Relaxed point defects in BeZnGe2As4 (I-42m)

Each is one defect in a periodic cell, named by the atoms that it adds and removes. Nearby atoms may have rearranged, and its site needn't be the most stable one. Unless it was free, the lattice is the bulk crystal's, which may come from another functional.

One interstitial Al atom (AlAs24Be6Ge12Zn6, charge +3), relaxed in HSE06:
49
Lattice="2.7687 -8.306 -5.4933 2.7687 8.306 -5.4933 8.306 -2.7687 5.4933" pbc="T T T"
Be 5.542 -0.053 -10.94
Ge 5.568 -2.776 -8.267
Ge 8.146 -0.03 -8.282
As 4.104 1.462 -6.774
As 4.126 -4.047 -6.747
As 6.978 -1.487 -6.747
Zn 5.468 5.432 -5.625
Zn 5.568 -5.547 -5.515
Be 2.785 -2.771 -5.519
Be 8.318 -2.765 -5.528
Zn 5.522 -0.016 -5.491
Be 2.813 2.758 -5.523
Be 8.28 2.75 -5.443
Zn 11.087 -0.013 -5.35
As 4.043 -6.966 -4.27
As 6.983 -4.038 -4.263
As 12.525 -4.09 -4.195
As 4.079 -1.487 -4.217
As 9.601 -1.5 -4.217
As 7.005 1.415 -4.222
As 4.092 4.046 -4.21
Ge 8.348 -5.365 -2.775
Ge 5.549 -2.761 -2.757
Ge 2.798 -0.026 -2.756
Ge 8.321 -0.013 -2.759
Ge 5.549 2.72 -2.774
Ge 8.304 5.345 -2.785
Al 8.317 -8.319 -2.679
Ge 2.775 -5.539 -2.749
Ge 11.1 -2.75 -2.745
Ge 11.096 2.734 -2.744
As 9.796 -9.798 -1.369
As 6.842 -6.841 -1.373
As 4.292 -4.269 -1.3
As 1.289 -1.286 -1.291
As 6.859 -1.311 -1.289
As 4.236 1.295 -1.285
As 9.804 1.256 -1.295
As 6.803 4.186 -1.269
As 9.815 -4.189 -1.242
Be 5.548 -0.012 -0.08
Zn 8.419 2.821 -0.134
Zn 8.307 -2.746 -0.007
As 6.908 -4.294 1.23
As 9.845 -1.348 1.228
As 9.813 -6.825 1.267
As 4.204 -1.37 1.266
As 6.899 1.336 1.278
Ge 8.505 0.001 2.714

One interstitial Al atom (AlAs24Be6Ge12Zn6, charge +2, atomic moments summing to 0.5 μB), relaxed in HSE06:
49
Lattice="2.7687 -8.306 -5.4933 2.7687 8.306 -5.4933 8.306 -2.7687 5.4933" pbc="T T T"
Ge 5.56 -2.78 -8.253
Ge 8.136 -0.006 -8.331
As 4.117 -4.059 -6.752
As 6.986 -1.472 -6.765
As 4.103 1.468 -6.777
Zn 5.489 5.456 -5.585
Zn 5.561 -5.547 -5.502
Be 2.782 -2.769 -5.517
Be 8.325 -2.754 -5.543
Zn 5.529 -0.013 -5.496
Be 8.289 2.747 -5.455
Be 2.812 2.756 -5.517
Be 2.764 8.257 -5.456
Zn 11.094 0.004 -5.349
As 3.999 -6.94 -4.267
As 6.99 -4.024 -4.267
As 12.529 -4.1 -4.199
As 4.082 -1.481 -4.218
As 9.614 -1.493 -4.219
As 7.003 1.425 -4.217
As 4.09 4.051 -4.203
Ge 8.339 -5.373 -2.785
Ge 5.546 -2.761 -2.762
Ge 2.79 -0.04 -2.751
Ge 8.318 -0.016 -2.762
Ge 5.543 2.722 -2.762
Ge 8.327 5.335 -2.829
Al 8.303 -8.332 -2.659
Ge 2.779 -5.526 -2.742
Ge 11.106 -2.756 -2.748
Ge 11.106 2.732 -2.741
As 9.795 -9.813 -1.362
As 6.83 -6.834 -1.372
As 4.289 -4.256 -1.285
As 9.81 -4.19 -1.254
As 1.29 -1.294 -1.275
As 6.861 -1.318 -1.292
As 4.227 1.288 -1.287
As 9.805 1.253 -1.297
As 6.816 4.194 -1.28
Be 5.547 -0.019 -0.089
Zn 8.401 2.805 -0.121
Zn 8.312 -2.751 -0.002
As 6.938 -4.329 1.232
As 9.849 -1.35 1.241
As 9.816 -6.823 1.287
As 4.227 -1.363 1.262
As 6.892 1.321 1.28
Ge 8.492 -0.018 2.716

One interstitial Al atom (AlAs24Be6Ge12Zn6, charge +1), relaxed in HSE06:
49
Lattice="2.7687 -8.306 -5.4933 2.7687 8.306 -5.4933 8.306 -2.7687 5.4933" pbc="T T T"
Ge 5.716 -2.62 -8.033
As 4.055 -4.105 -6.887
As 4.108 1.466 -6.791
As 7.182 -1.255 -6.651
Zn 5.504 -5.538 -5.538
Be 8.309 -2.73 -5.469
Zn 5.526 0.032 -5.454
Zn 11.021 -0.002 -5.48
As 4.049 -7.034 -4.274
As 6.984 -4.073 -4.26
As 4.078 -1.502 -4.251
As 12.557 -4.16 -4.155
As 9.608 -1.467 -4.173
As 7.008 1.473 -4.206
As 4.051 4.096 -4.178
Ge 5.591 -8.245 -2.801
Ge 2.79 -5.553 -2.797
Ge 8.33 -5.506 -2.787
Ge 5.529 -2.794 -2.775
Ge 2.779 -0.04 -2.769
Ge 8.247 -0.046 -2.753
Ge 5.487 2.712 -2.767
Ge 8.24 5.474 -2.811
Ge 11.081 -2.777 -2.728
As 9.769 1.307 -1.356
As 6.711 4.286 -1.36
As 6.87 -6.825 -1.316
As 4.217 -4.248 -1.299
As 9.776 -4.23 -1.278
As 1.292 -1.333 -1.31
As 6.803 -1.33 -1.275
As 4.214 1.279 -1.279
As 9.549 -10.01 -1.136
Zn 8.21 2.873 -0.212
Be 5.527 -5.559 -0.054
Be 11.087 -5.567 -0.071
Be 11.085 -0.028 -0.068
Zn 2.761 -2.77 -0.038
Zn 8.287 -2.769 -0.032
Be 5.545 -0.006 -0.035
Be 11.047 5.424 -0.006
As 9.793 -6.874 1.225
As 6.824 -4.252 1.229
As 4.233 -1.304 1.237
As 9.731 -1.32 1.3
As 6.884 1.277 1.292
Al 9.616 1.409 1.394
Ge 8.333 -5.533 2.659
Ge 8.113 -0.242 2.929
